Relaxed structures: Fm-3m Pt(100) on P63/mmc MnSb(10-10)

6 cells of Pt(100) on 2 of MnSb(10-10), with [011] along [0001]; the film is strained by +3.5% and −1.2% in the plane and −2.0% along its normal. The learned potential PET-MAD placed the film on the substrate, for up to three pairs of terminations. DFT then relaxed up to 6 Å on each side of the interface, with the rest of the substrate held and the rest of the film rigid, and the same atoms of each slab alone.

The interface (Mn16Pt36Sb16), relaxed in r2SCAN+rVV10:
68
Lattice="0 5.7632 0 -8.2493 0 0 0 0 38.4" pbc="T T F"
Sb -4.125 1.441 7.035
Sb 0 1.441 7.035
Mn -6.187 0 8.226
Mn -2.062 0 8.226
Mn -6.187 2.882 8.226
Mn -2.062 2.882 8.226
Sb -4.125 4.322 9.416
Sb 0 4.322 9.416
Sb -6.187 1.441 10.607
Sb -2.062 1.441 10.607
Mn -4.125 0 11.798
Mn 0 0 11.798
Mn -4.125 2.882 11.798
Mn 0 2.882 11.798
Sb -6.187 4.322 12.988
Sb -2.062 4.322 12.988
Sb -4.125 1.441 14.179
Sb 0 1.441 14.179
Mn -6.185 2.883 15.357
Mn -2.064 2.886 15.368
Mn -6.188 5.762 15.36
Mn -2.062 5.759 15.369
Sb -8.239 4.313 16.563
Sb -4.135 4.324 16.565
Sb -6.186 1.448 17.733
Sb -2.063 1.443 17.745
Mn -8.22 0.028 18.954
Mn -4.151 0.045 18.98
Mn -8.23 2.831 19.002
Mn -4.147 2.849 18.98
Sb -2.061 4.337 19.698
Sb -6.188 4.331 19.991
Pt -7.611 0.122 21.567
Pt -4.773 0.115 21.58
Pt -7.603 2.802 21.596
Pt -4.766 2.795 21.583
Pt -2.067 0.125 21.705
Pt -2.061 2.777 21.699
Pt -6.189 1.452 23.628
Pt -3.472 1.454 23.636
Pt -0.655 1.452 23.636
Pt -6.189 4.34 23.562
Pt -3.453 4.334 23.593
Pt -0.675 4.338 23.593
Pt -7.562 0 25.543
Pt -4.815 0 25.543
Pt -2.064 0.011 25.535
Pt -7.562 2.908 25.541
Pt -4.815 2.907 25.542
Pt -2.064 2.895 25.535
Pt -6.189 1.453 27.45
Pt -3.439 1.453 27.45
Pt -0.689 1.453 27.45
Pt -6.189 4.335 27.45
Pt -3.439 4.335 27.45
Pt -0.689 4.335 27.45
Pt -7.562 0.013 29.371
Pt -4.812 0.013 29.371
Pt -2.063 0.013 29.371
Pt -7.562 2.894 29.371
Pt -4.812 2.894 29.371
Pt -2.063 2.894 29.371
Pt -6.186 1.455 31.245
Pt -3.436 1.455 31.245
Pt -0.686 1.455 31.245
Pt -6.186 4.337 31.245
Pt -3.436 4.337 31.245
Pt -0.686 4.337 31.245

The strained slab of Fm-3m Pt(100) alone (Pt36), relaxed in r2SCAN+rVV10:
36
Lattice="0 5.7632 0 -8.2493 0 0 0 0 23.04" pbc="T T F"
Pt -7.561 0.003 6.777
Pt -4.811 0.003 6.776
Pt -2.061 0.004 6.777
Pt -7.561 2.885 6.776
Pt -4.811 2.885 6.777
Pt -2.061 2.885 6.776
Pt -6.186 1.444 8.66
Pt -3.436 1.444 8.66
Pt -0.686 1.444 8.66
Pt -6.186 4.326 8.66
Pt -3.436 4.326 8.66
Pt -0.686 4.326 8.66
Pt -7.561 0.003 10.568
Pt -4.811 0.003 10.568
Pt -2.062 0.003 10.568
Pt -7.561 2.884 10.568
Pt -4.811 2.884 10.568
Pt -2.062 2.884 10.568
Pt -6.186 1.443 12.479
Pt -3.437 1.443 12.479
Pt -0.687 1.443 12.479
Pt -6.186 4.324 12.479
Pt -3.437 4.324 12.479
Pt -0.687 4.324 12.479
Pt -7.56 0.002 14.4
Pt -4.81 0.002 14.4
Pt -2.061 0.002 14.4
Pt -7.56 2.884 14.4
Pt -4.81 2.884 14.4
Pt -2.061 2.884 14.4
Pt -6.184 1.445 16.275
Pt -3.434 1.445 16.275
Pt -0.684 1.445 16.275
Pt -6.184 4.327 16.275
Pt -3.434 4.327 16.275
Pt -0.684 4.327 16.275
